Relaxed crystal structures

CoSn (P6/mmm), relaxed in PBEsol:
{"group": "P6/mmm", "cell": {"a": 5.219, "c": 4.17}, "sites": [["Co", "3f", 0.5, 0, 0], ["Sn", "1a", 0, 0, 0], ["Sn", "2d", "1/3", "2/3", 0.5]]}
